Relaxed surfaces of PbO2 (I4/m)

Miller indices refer to the conventional cell with roughly a = 11.1 Å, c = 3.4 Å. A slab's termination, or an adsorbate's site, needn't be the most stable one. Unless it was free, the lattice is the bulk crystal's, which may come from another functional.

A (110) slab (8 O and 4 Pb atoms), relaxed in r2SCAN:
12
Lattice="3.3782 0 0 1.6891 7.924 0 0 0 21.4773" pbc="T T F"
O 3.378 4.826 7.149
Pb 1.689 4.172 8.223
O 3.378 2.954 9.047
O 1.689 0.379 9.657
O 1.689 5.549 9.861
Pb 3.378 1.447 10.564
Pb 3.378 6.477 10.913
O 1.689 2.375 11.617
O 1.689 7.545 11.821
O 3.378 4.97 12.43
Pb 1.689 3.752 13.254
O 3.378 3.098 14.329

A (110) slab with OH added as an adsorbate (1 H, 17 O and 8 Pb atoms), relaxed in r2SCAN with the first 14 atoms held:
26
Lattice="6.7564 0 0 1.6891 7.924 0 0 0 21.4773" pbc="T T F"
O 3.378 4.826 5.899
O 6.756 4.826 5.899
Pb 1.689 4.172 6.973
Pb 5.067 4.172 6.973
O 3.378 2.954 7.797
O 6.756 2.954 7.797
O 1.689 0.379 8.407
O 5.067 0.379 8.407
O 1.689 5.549 8.611
O 5.067 5.549 8.611
Pb 3.378 1.447 9.314
Pb 6.756 1.447 9.314
Pb 3.378 6.477 9.663
Pb 6.756 6.477 9.663
O 5.066 2.34 10.405
O 1.688 2.353 10.398
O 1.696 7.533 10.579
O 5.059 7.564 10.619
O 6.746 4.968 11.138
O 3.384 4.949 11.352
Pb 1.633 3.775 11.994
Pb 5.122 3.758 12.006
H 3.364 0.875 12.375
O 3.373 2.683 13.022
O 6.763 3.148 13.172
O 3.373 1.291 13.264

A (110) slab (16 O and 8 Pb atoms), relaxed in r2SCAN with the first 14 atoms held:
24
Lattice="6.7564 0 0 1.6891 7.924 0 0 0 21.4773" pbc="T T F"
O 3.378 4.826 5.899
O 6.756 4.826 5.899
Pb 1.689 4.172 6.973
Pb 5.067 4.172 6.973
O 3.378 2.954 7.797
O 6.756 2.954 7.797
O 1.689 0.379 8.407
O 5.067 0.379 8.407
O 1.689 5.549 8.611
O 5.067 5.549 8.611
Pb 3.378 1.447 9.314
Pb 6.756 1.447 9.314
Pb 3.378 6.477 9.663
Pb 6.756 6.477 9.663
O 1.691 2.37 10.371
O 5.066 2.37 10.372
O 1.689 7.544 10.57
O 5.067 7.544 10.569
O 3.378 4.965 11.173
O 6.756 4.97 11.178
Pb 1.689 3.756 12.001
Pb 5.068 3.754 12.002
O 3.378 3.112 13.085
O 6.757 3.101 13.079

A (110) slab (16 O and 8 Pb atoms), relaxed in HSE06+D4 with the first 14 atoms held:
24
Lattice="6.7564 0 0 1.6891 7.924 0 0 0 21.4773" pbc="T T F"
O 3.378 4.826 5.899
O 6.756 4.826 5.899
Pb 1.689 4.172 6.973
Pb 5.067 4.172 6.973
O 3.378 2.954 7.797
O 6.756 2.954 7.797
O 1.689 0.379 8.407
O 5.067 0.379 8.407
O 1.689 5.549 8.611
O 5.067 5.549 8.611
Pb 3.378 1.447 9.314
Pb 6.756 1.447 9.314
Pb 3.378 6.477 9.663
Pb 6.756 6.477 9.663
O 1.689 2.368 10.344
O 5.067 2.368 10.344
O 1.689 7.546 10.533
O 5.067 7.546 10.533
O 3.378 4.962 11.134
O 6.756 4.962 11.134
Pb 1.689 3.748 11.948
Pb 5.067 3.748 11.948
O 3.378 3.112 12.997
O 6.757 3.112 12.997

A (110) slab with OH added as an adsorbate (1 H, 17 O and 8 Pb atoms), relaxed in HSE06+D4 with the first 14 atoms held:
26
Lattice="6.7564 0 0 1.6891 7.924 0 0 0 21.4773" pbc="T T F"
O 3.378 4.826 5.899
O 6.756 4.826 5.899
Pb 1.689 4.172 6.973
Pb 5.067 4.172 6.973
O 3.378 2.954 7.797
O 6.756 2.954 7.797
O 1.689 0.379 8.407
O 5.067 0.379 8.407
O 1.689 5.549 8.611
O 5.067 5.549 8.611
Pb 3.378 1.447 9.314
Pb 6.756 1.447 9.314
Pb 3.378 6.477 9.663
Pb 6.756 6.477 9.663
O 5.072 2.343 10.365
O 1.683 2.354 10.36
O 1.698 7.529 10.543
O 5.059 7.564 10.587
O 6.746 4.965 11.099
O 3.383 4.927 11.31
Pb 1.63 3.773 11.935
Pb 5.122 3.759 11.944
H 3.364 0.856 12.368
O 3.373 2.686 12.897
O 6.759 3.178 13.085
O 3.371 1.325 13.225
